Relaxed structures: Cu(111) on Al2O3(100) (β-gallia structure)

The metal film is strained to fit the substrate, and the learned potential PET-MAD placed it. DFT then relaxed the substrate's upper half and the film's two nearest planes, with the rest of the film rigid.

The substrate's slab alone (32 Al and 48 O atoms), relaxed in r2SCAN+rVV10:
80
Lattice="2.9048 5.6114 0 -8.7145 5.6114 0 0 0 29.4092" pbc="T T F"
O 0 0.238 5.529
O -2.905 2.686 5.5
O 0 2.686 5.5
O -5.81 5.85 5.529
O -2.905 5.85 5.529
O 0 5.85 5.529
O -5.81 8.297 5.5
O -2.905 8.297 5.5
Al -1.452 1.467 5.748
Al -7.262 7.078 5.748
Al -4.357 7.078 5.748
Al -1.452 7.078 5.748
Al -5.81 4.261 6.349
Al -2.905 4.261 6.349
Al 0 4.261 6.349
Al -5.81 9.873 6.349
O -4.357 4.24 7.364
O -1.453 4.24 7.364
O 1.452 4.24 7.364
O -4.357 9.852 7.364
O -1.453 1.496 7.562
O -7.262 7.108 7.562
O -4.357 7.108 7.562
O -1.453 7.108 7.562
Al 0 1.459 8.522
Al -5.81 7.07 8.522
Al -2.905 7.07 8.522
Al 0 7.07 8.522
Al -4.357 4.338 9.262
Al -1.452 4.338 9.262
Al 1.452 4.338 9.262
O -5.81 5.516 9.298
O -2.905 5.516 9.298
O 0 5.516 9.298
Al -4.357 9.95 9.262
O -5.81 11.127 9.298
O -2.905 2.982 9.437
O 0 2.982 9.437
O -5.81 8.594 9.437
O -2.905 8.594 9.437
O -4.357 4.164 11.191
O -1.453 4.164 11.191
O 1.452 4.164 11.191
O -4.357 9.776 11.191
O -1.453 1.654 11.304
O -7.263 7.266 11.304
O -4.358 7.266 11.304
O -1.453 7.266 11.304
Al -2.905 2.824 11.383
Al -0.001 2.824 11.383
Al -5.81 8.435 11.383
Al -2.905 8.435 11.383
Al -7.262 5.706 12.082
Al -4.357 5.706 12.082
Al -1.452 5.706 12.082
Al 1.453 5.706 12.082
O 0 0.058 13.048
O -5.809 5.669 13.048
O -2.904 5.669 13.048
O 0 5.669 13.048
O -2.905 2.916 13.268
O -0.001 2.916 13.268
O -5.81 8.527 13.268
O -2.905 8.527 13.268
Al -4.358 2.897 14.28
Al -1.453 2.897 14.28
Al 1.452 2.897 14.28
Al -4.358 8.509 14.28
Al 0 0.082 14.864
Al -5.81 5.693 14.864
Al -2.905 5.693 14.864
Al 0 5.693 14.864
O -1.453 1.308 15.093
O -4.357 4.475 15.118
O -1.453 4.475 15.118
O 1.452 4.475 15.118
O -7.262 6.919 15.093
O -4.357 6.919 15.093
O -1.453 6.919 15.093
O -4.357 10.086 15.118

The strained film alone (48 Cu atoms), relaxed in r2SCAN+rVV10:
48
Lattice="2.9048 5.6114 0 -8.7145 5.6114 0 0 0 29.4092" pbc="T T F"
Cu -0.355 1.973 17.42
Cu -2.534 3.376 17.42
Cu -0.113 4.311 17.42
Cu -4.712 4.779 17.42
Cu 2.308 5.246 17.42
Cu -2.292 5.714 17.42
Cu -6.891 6.182 17.42
Cu 0.129 6.649 17.42
Cu -4.47 7.117 17.42
Cu -2.05 8.052 17.42
Cu -6.649 8.52 17.42
Cu -4.228 9.455 17.42
Cu -1.764 2.116 19.462
Cu 0.657 3.051 19.462
Cu -3.942 3.519 19.462
Cu -1.522 4.454 19.462
Cu -6.121 4.921 19.462
Cu 0.899 5.389 19.462
Cu -3.7 5.857 19.462
Cu -8.3 6.324 19.462
Cu -1.28 6.792 19.462
Cu -5.879 7.26 19.462
Cu -3.458 8.195 19.462
Cu -5.637 9.598 19.462
Cu -1.001 0.856 21.513
Cu -3.179 2.259 21.513
Cu -0.759 3.194 21.513
Cu -5.358 3.662 21.513
Cu 1.662 4.13 21.513
Cu -2.937 4.597 21.513
Cu -7.537 5.065 21.513
Cu -0.517 5.532 21.513
Cu -5.116 6 21.513
Cu -2.695 6.935 21.513
Cu -7.295 7.403 21.513
Cu -4.874 8.338 21.513
Cu -0.113 1.947 23.569
Cu -2.292 3.35 23.569
Cu 0.129 4.285 23.569
Cu -4.47 4.753 23.569
Cu 2.55 5.221 23.569
Cu -2.05 5.688 23.569
Cu -6.649 6.156 23.569
Cu 0.371 6.624 23.569
Cu -4.228 7.091 23.569
Cu -1.808 8.026 23.569
Cu -6.407 8.494 23.569
Cu -3.986 9.429 23.569
